Relaxed surfaces of Ba3In2O6 (I4/mmm)

Miller indices refer to the conventional cell with roughly a = 4.2 Å, c = 21.7 Å. A slab's termination, or an adsorbate's site, needn't be the most stable one. Unless it was free, the lattice is the bulk crystal's, which may come from another functional.

A (001) slab (6 Ba, 4 In and 12 O atoms), relaxed in RPBE with the first 12 atoms held:
22
Lattice="4.2944 4.2944 0 -4.2944 4.2944 0 0 0 24.5833" pbc="T T F"
O 0 0 6.664
O 0 4.294 6.664
Ba -2.147 2.147 7.023
Ba 2.147 2.147 7.023
In 0 0 8.75
In 0 4.294 8.75
O 0 2.147 9.185
O -2.147 4.294 9.185
O 2.147 4.294 9.185
O 0 6.442 9.185
Ba -2.147 2.147 11.042
Ba 2.147 2.147 11.042
O -0.003 2.155 12.847
O -2.145 4.322 12.94
O 2.149 4.313 12.94
O 0.006 6.451 12.856
In 0.002 4.265 13.332
In 0.002 8.564 13.33
Ba -2.145 6.22 15.087
Ba 2.148 6.22 15.085
O 0.003 0.292 15.408
O 0.002 4.573 15.409

A (001) slab with H added as an adsorbate (12 Ba, 1 H, 8 In and 24 O atoms, net moment 0.5 μB), relaxed in r2SCAN with the first 24 atoms held:
45
Lattice="8.405 0 0 0 8.405 0 0 0 24.3889" pbc="T T F"
O 0 0 6.666
O 4.203 0 6.666
O 0 4.203 6.666
O 4.203 4.203 6.666
Ba 2.101 2.101 6.989
Ba 6.304 2.101 6.989
Ba 2.101 6.304 6.989
Ba 6.304 6.304 6.989
In 0 0 8.72
In 4.203 0 8.72
In 0 4.203 8.72
In 4.203 4.203 8.72
O 2.101 0 9.12
O 6.304 0 9.12
O 0 2.101 9.12
O 4.203 2.101 9.12
O 2.101 4.203 9.12
O 6.304 4.203 9.12
O 0 6.304 9.12
O 4.203 6.304 9.12
Ba 2.101 2.101 10.944
Ba 6.304 2.101 10.944
Ba 2.101 6.304 10.944
Ba 6.304 6.304 10.944
O 6.346 4.195 12.734
O 4.2 2.071 12.786
O 4.208 6.345 12.807
O 2.077 8.402 12.847
O 2.064 4.203 12.853
In 4.209 4.218 12.938
O 0.004 6.325 12.945
O 6.333 0.01 12.953
O 0.017 2.069 12.985
In 4.215 0.001 13.197
In 0 4.198 13.232
In 0.007 8.402 13.189
Ba 2.3 2.178 14.818
Ba 6.199 2.275 14.837
Ba 6.28 6.158 14.875
Ba 2.245 6.286 14.852
O 4.238 4.162 15.059
O 3.994 0.044 15.259
O 8.12 4.164 15.286
O 0.036 8.082 15.401
H 0.037 0.304 16.129

A (001) slab (12 Ba, 8 In and 24 O atoms), relaxed in r2SCAN with the first 24 atoms held:
44
Lattice="8.405 0 0 0 8.405 0 0 0 24.3889" pbc="T T F"
O 0 0 6.666
O 4.203 0 6.666
O 0 4.203 6.666
O 4.203 4.203 6.666
Ba 2.101 2.101 6.989
Ba 6.304 2.101 6.989
Ba 2.101 6.304 6.989
Ba 6.304 6.304 6.989
In 0 0 8.72
In 4.203 0 8.72
In 0 4.203 8.72
In 4.203 4.203 8.72
O 2.101 0 9.12
O 6.304 0 9.12
O 0 2.101 9.12
O 4.203 2.101 9.12
O 2.101 4.203 9.12
O 6.304 4.203 9.12
O 0 6.304 9.12
O 4.203 6.304 9.12
Ba 2.101 2.101 10.944
Ba 6.304 2.101 10.944
Ba 2.101 6.304 10.944
Ba 6.304 6.304 10.944
O 4.199 2.1 12.731
O 6.303 4.2 12.724
O 8.403 6.304 12.734
O 2.1 8.404 12.723
O 8.402 2.102 12.817
O 2.102 4.201 12.813
O 4.203 6.304 12.803
O 6.304 8.404 12.821
In 0.004 0.005 13.171
In 4.207 0.003 13.17
In 0.006 4.207 13.17
In 4.206 4.209 13.168
Ba 2.19 2.071 14.907
Ba 6.281 2.199 14.905
Ba 6.405 6.276 14.911
Ba 2.08 6.405 14.912
O 4.008 0.072 15.216
O 4.29 4.03 15.216
O 8.218 4.283 15.217
O 0.088 8.229 15.223

A (001) slab (12 Ba, 8 In and 24 O atoms), relaxed in HSE06+D4 with the first 24 atoms held:
44
Lattice="8.405 0 0 0 8.405 0 0 0 24.3889" pbc="T T F"
O 0 0 6.666
O 4.203 0 6.666
O 0 4.203 6.666
O 4.203 4.203 6.666
Ba 2.101 2.101 6.989
Ba 6.304 2.101 6.989
Ba 2.101 6.304 6.989
Ba 6.304 6.304 6.989
In 0 0 8.72
In 4.203 0 8.72
In 0 4.203 8.72
In 4.203 4.203 8.72
O 2.101 0 9.12
O 6.304 0 9.12
O 0 2.101 9.12
O 4.203 2.101 9.12
O 2.101 4.203 9.12
O 6.304 4.203 9.12
O 0 6.304 9.12
O 4.203 6.304 9.12
Ba 2.101 2.101 10.944
Ba 6.304 2.101 10.944
Ba 2.101 6.304 10.944
Ba 6.304 6.304 10.944
O 4.199 2.1 12.684
O 6.302 4.198 12.684
O 8.4 6.302 12.683
O 2.1 8.401 12.681
O 6.308 0.001 12.79
O 0 2.106 12.788
O 2.106 4.203 12.786
O 4.204 6.308 12.787
In 0.011 0.013 13.135
In 4.215 0.009 13.135
In 0.014 4.212 13.135
In 4.212 4.216 13.135
Ba 2.26 2.1 14.859
Ba 6.302 2.259 14.857
Ba 6.461 6.3 14.856
Ba 2.098 6.462 14.86
O 3.941 0.07 15.166
O 4.272 3.945 15.166
O 8.147 4.273 15.166
O 0.071 8.146 15.166

A (001) slab with H added as an adsorbate (12 Ba, 1 H, 8 In and 24 O atoms), relaxed in HSE06+D4 with the first 24 atoms held:
45
Lattice="8.405 0 0 0 8.405 0 0 0 24.3889" pbc="T T F"
O 0 0 6.666
O 4.203 0 6.666
O 0 4.203 6.666
O 4.203 4.203 6.666
Ba 2.101 2.101 6.989
Ba 6.304 2.101 6.989
Ba 2.101 6.304 6.989
Ba 6.304 6.304 6.989
In 0 0 8.72
In 4.203 0 8.72
In 0 4.203 8.72
In 4.203 4.203 8.72
O 2.101 0 9.12
O 6.304 0 9.12
O 0 2.101 9.12
O 4.203 2.101 9.12
O 2.101 4.203 9.12
O 6.304 4.203 9.12
O 0 6.304 9.12
O 4.203 6.304 9.12
Ba 2.101 2.101 10.944
Ba 6.304 2.101 10.944
Ba 2.101 6.304 10.944
Ba 6.304 6.304 10.944
O 6.33 4.186 12.662
O 4.199 2.068 12.769
O 2.081 4.205 12.79
O 4.215 6.35 12.792
O 2.08 8.4 12.784
O 6.327 0.022 12.933
In 4.211 4.223 12.934
O 8.398 6.337 12.892
O 0.024 2.055 13.001
In 4.216 0.003 13.175
In 0.006 4.203 13.155
In 0.01 8.397 13.162
Ba 2.321 2.169 14.768
Ba 6.222 2.305 14.781
Ba 6.313 6.142 14.828
Ba 2.268 6.307 14.81
O 4.249 4.158 15.034
O 3.905 0.037 15.216
O 8.061 4.193 15.198
O 0.05 8.034 15.358
H 0.057 0.255 16.082
